Relaxed structures from a DFT study of these cases:
- Nb (Im-3m)
- pseudomorphic Nb on Rh(111)

They can include metastable forms and reference structures, such as a clean host or a free molecule. Learned potentials proposed many of the starting structures, and made any amorphous part.

Whole layers (NbRh8, net moment 0.6 μB), relaxed in r2SCAN+rVV10 with the first 2 atoms held:
9
Lattice="2.6787 0 0 1.3393 2.3198 0 0 0 37.3" pbc="T T F"
Rh 1.339 0.773 2
Rh 2.679 1.547 4.187
Rh 0.002 0.001 6.35
Rh 1.343 0.775 8.55
Rh 2.684 1.549 10.738
Rh 0.006 0.004 12.919
Rh 1.346 0.777 15.093
Rh 2.686 1.551 17.344
Nb 0.007 0.004 19.607

Whole layers (NbRh8, net moment 0.7 μB), relaxed in r2SCAN+rVV10 with the first 2 atoms held:
9
Lattice="2.6787 0 0 1.3393 2.3198 0 0 0 37.3" pbc="T T F"
Rh 1.339 0.773 2
Rh 2.679 1.547 4.187
Rh 2.678 0 6.352
Rh 1.338 0.774 8.553
Rh 2.677 1.547 10.741
Rh 2.677 0.001 12.926
Rh 1.338 0.774 15.101
Rh 2.677 1.548 17.343
Nb 1.338 0.774 19.592

Whole layers (NbRh8), relaxed in PBEsol with the first 2 atoms held:
9
Lattice="2.673 0 0 1.3365 2.3149 0 0 0 37.2213" pbc="T T F"
Rh 1.337 0.772 1.996
Rh 2.673 1.543 4.178
Rh 2.673 0 6.34
Rh 1.336 0.772 8.533
Rh 2.672 1.544 10.716
Rh 2.672 0.001 12.897
Rh 1.336 0.772 15.067
Rh 2.672 1.544 17.3
Nb 1.335 0.772 19.539

Whole layers (NbRh8), relaxed in rev-vdW-DF2 with the first 2 atoms held:
9
Lattice="2.6953 0 0 1.3476 2.3342 0 0 0 37.5313" pbc="T T F"
Rh 1.348 0.778 2.012
Rh 2.695 1.556 4.213
Rh 2.695 0 6.392
Rh 1.347 0.779 8.604
Rh 2.694 1.557 10.806
Rh 2.694 0.001 13.004
Rh 1.346 0.779 15.193
Rh 2.694 1.557 17.448
Nb 1.346 0.779 19.697

Whole layers (NbRh8), relaxed in RPBE with the first 2 atoms held:
9
Lattice="2.725 0 0 1.3625 2.36 0 0 0 37.946" pbc="T T F"
Rh 1.363 0.787 2.035
Rh 2.725 1.573 4.26
Rh 2.724 0.001 6.46
Rh 1.361 0.788 8.697
Rh 2.723 1.575 10.922
Rh 2.723 0.002 13.144
Rh 1.36 0.788 15.356
Rh 2.721 1.576 17.642
Nb 1.358 0.79 19.903

Whole layers (Nb2Rh8, net moment 0.3 μB), relaxed in r2SCAN+rVV10 with the first 2 atoms held:
10
Lattice="2.6787 0 0 1.3393 2.3198 0 0 0 37.3" pbc="T T F"
Rh 1.339 0.773 2
Rh 2.679 1.547 4.187
Rh 0.001 0.001 6.354
Rh 1.342 0.775 8.553
Rh 2.682 1.549 10.741
Rh 0.003 0.004 12.922
Rh 1.343 0.778 15.102
Rh 2.682 1.554 17.344
Nb 1.342 0.782 19.609
Nb 2.68 1.557 22.266

Whole layers (Nb2Rh8, net moment 0.3 μB), relaxed in r2SCAN+rVV10 with the first 2 atoms held:
10
Lattice="2.6787 0 0 1.3393 2.3198 0 0 0 37.3" pbc="T T F"
Rh 1.339 0.773 2
Rh 2.679 1.547 4.187
Rh 2.678 0 6.352
Rh 1.339 0.774 8.552
Rh 2.678 1.547 10.74
Rh 2.678 0 12.919
Rh 1.339 0.773 15.1
Rh 2.679 1.547 17.335
Nb 1.339 0.773 19.613
Nb 0 0 22.276

Whole layers (Nb2Rh8), relaxed in PBEsol with the first 2 atoms held:
10
Lattice="2.673 0 0 1.3365 2.3149 0 0 0 37.2213" pbc="T T F"
Rh 1.337 0.772 1.996
Rh 2.673 1.543 4.178
Rh 1.336 2.311 6.34
Rh 1.335 0.764 8.533
Rh 2.671 1.532 10.716
Rh 1.334 2.301 12.893
Rh 1.333 0.756 15.069
Rh 2.67 1.527 17.299
Nb 1.334 0.755 19.557
Nb 2.671 1.526 22.19

Whole layers (Nb2Rh8), relaxed in rev-vdW-DF2 with the first 2 atoms held:
10
Lattice="2.6953 0 0 1.3476 2.3342 0 0 0 37.5313" pbc="T T F"
Rh 1.348 0.778 2.012
Rh 2.695 1.556 4.213
Rh 0.001 0 6.392
Rh 1.349 0.779 8.605
Rh 2.697 1.557 10.806
Rh 0.002 0.002 13.002
Rh 1.349 0.78 15.195
Rh 2.697 1.558 17.449
Nb 1.349 0.78 19.717
Nb 2.697 1.559 22.364

Whole layers (Nb2Rh8), relaxed in RPBE with the first 2 atoms held:
10
Lattice="2.725 0 0 1.3625 2.36 0 0 0 37.946" pbc="T T F"
Rh 1.363 0.787 2.035
Rh 2.725 1.573 4.26
Rh 0 0 6.461
Rh 1.363 0.787 8.698
Rh 2.725 1.574 10.924
Rh 0 0.001 13.142
Rh 1.363 0.787 15.359
Rh 2.725 1.575 17.644
Nb 1.362 0.787 19.926
Nb 2.724 1.572 22.597

Whole layers (Nb3Rh8, net moment 0.4 μB), relaxed in r2SCAN+rVV10 with the first 2 atoms held:
11
Lattice="2.6787 0 0 1.3393 2.3198 0 0 0 37.3" pbc="T T F"
Rh 1.339 0.773 2
Rh 2.679 1.547 4.187
Rh 2.678 0.001 6.354
Rh 1.34 0.775 8.554
Rh 2.68 1.549 10.743
Rh 0.002 0.003 12.923
Rh 1.342 0.776 15.106
Rh 2.682 1.55 17.345
Nb 1.342 0.777 19.611
Nb 2.677 1.549 22.327
Nb 2.674 0.003 25.006

Whole layers (Nb3Rh8, net moment 0.3 μB), relaxed in r2SCAN+rVV10 with the first 2 atoms held:
11
Lattice="2.6787 0 0 1.3393 2.3198 0 0 0 37.3" pbc="T T F"
Rh 1.339 0.773 2
Rh 2.679 1.547 4.187
Rh 2.678 0.001 6.353
Rh 1.338 0.774 8.552
Rh 2.677 1.547 10.74
Rh 2.677 0.001 12.92
Rh 1.338 0.774 15.102
Rh 2.678 1.547 17.34
Nb 1.338 0.774 19.606
Nb 2.676 1.545 22.318
Nb 1.335 0.77 24.99

Whole layers (Nb3Rh8), relaxed in PBEsol with the first 2 atoms held:
11
Lattice="2.673 0 0 1.3365 2.3149 0 0 0 37.2213" pbc="T T F"
Rh 1.337 0.772 1.996
Rh 2.673 1.543 4.178
Rh 2.672 0 6.339
Rh 1.335 0.772 8.533
Rh 2.671 1.544 10.716
Rh 2.671 0.001 12.892
Rh 1.335 0.773 15.069
Rh 2.671 1.544 17.297
Nb 1.335 0.773 19.556
Nb 2.67 1.543 22.248
Nb 1.333 0.77 24.891

Whole layers (Nb3Rh8), relaxed in rev-vdW-DF2 with the first 2 atoms held:
11
Lattice="2.6953 0 0 1.3476 2.3342 0 0 0 37.5313" pbc="T T F"
Rh 1.348 0.778 2.012
Rh 2.695 1.556 4.213
Rh 2.695 0 6.392
Rh 1.347 0.778 8.604
Rh 2.695 1.556 10.805
Rh 2.695 0 12.999
Rh 1.347 0.778 15.194
Rh 2.696 1.556 17.446
Nb 1.348 0.778 19.715
Nb 2.695 1.555 22.416
Nb 1.346 0.775 25.073

Whole layers (Nb3Rh8), relaxed in RPBE with the first 2 atoms held:
11
Lattice="2.725 0 0 1.3625 2.36 0 0 0 37.946" pbc="T T F"
Rh 1.363 0.787 2.035
Rh 2.725 1.573 4.26
Rh 2.723 0.001 6.459
Rh 1.359 0.788 8.697
Rh 2.722 1.575 10.922
Rh 2.722 0.002 13.141
Rh 1.359 0.788 15.359
Rh 2.722 1.575 17.642
Nb 1.359 0.788 19.926
Nb 2.72 1.574 22.653
Nb 1.357 0.786 25.333

Whole layers (NbRh8, net moment 0.4 μB), relaxed in r2SCAN+rVV10 with the first 2 atoms held:
9
Lattice="2.6787 0 0 1.3393 2.3198 0 0 0 37.3" pbc="T T F"
Rh 1.339 0.773 2
Rh 2.679 1.547 4.187
Rh 0 0 6.356
Rh 1.339 0.774 8.557
Rh 2.679 1.547 10.74
Rh 0.001 0 12.917
Rh 1.342 0.772 15.167
Nb 2.682 1.545 17.479
Rh 1.342 2.318 19.693

Whole layers (NbRh8, net moment 0.4 μB), relaxed in r2SCAN+rVV10 with the first 2 atoms held:
9
Lattice="2.6787 0 0 1.3393 2.3198 0 0 0 37.3" pbc="T T F"
Rh 1.339 0.773 2
Rh 2.679 1.547 4.187
Rh 1.34 2.319 6.355
Rh 1.341 0.772 8.556
Rh 2.68 1.546 10.739
Rh 1.34 2.319 12.912
Rh 1.341 0.772 15.174
Nb 2.681 1.545 17.465
Rh 1.342 0.772 19.657

Whole layers (NbRh8), relaxed in PBEsol with the first 2 atoms held:
9
Lattice="2.673 0 0 1.3365 2.3149 0 0 0 37.2213" pbc="T T F"
Rh 1.337 0.772 1.996
Rh 2.673 1.543 4.178
Rh 0 0 6.342
Rh 1.337 0.771 8.535
Rh 2.673 1.543 10.715
Rh 0 0 12.884
Rh 1.337 0.772 15.132
Nb 2.673 1.543 17.421
Rh 1.336 0.772 19.599

Whole layers (NbRh8), relaxed in rev-vdW-DF2 with the first 2 atoms held:
9
Lattice="2.6953 0 0 1.3476 2.3342 0 0 0 37.5313" pbc="T T F"
Rh 1.348 0.778 2.012
Rh 2.695 1.556 4.213
Rh 0 0 6.394
Rh 1.348 0.778 8.606
Rh 2.696 1.556 10.803
Rh 0 0 12.991
Rh 1.348 0.778 15.262
Nb 2.695 1.556 17.559
Rh 1.347 0.778 19.751

Whole layers (NbRh8), relaxed in RPBE with the first 2 atoms held:
9
Lattice="2.725 0 0 1.3625 2.36 0 0 0 37.946" pbc="T T F"
Rh 1.363 0.787 2.035
Rh 2.725 1.573 4.26
Rh 1.363 2.36 6.462
Rh 1.364 0.786 8.7
Rh 2.726 1.573 10.92
Rh 1.364 2.359 13.13
Rh 1.364 0.786 15.434
Nb 2.727 1.573 17.745
Rh 1.364 0.786 19.952
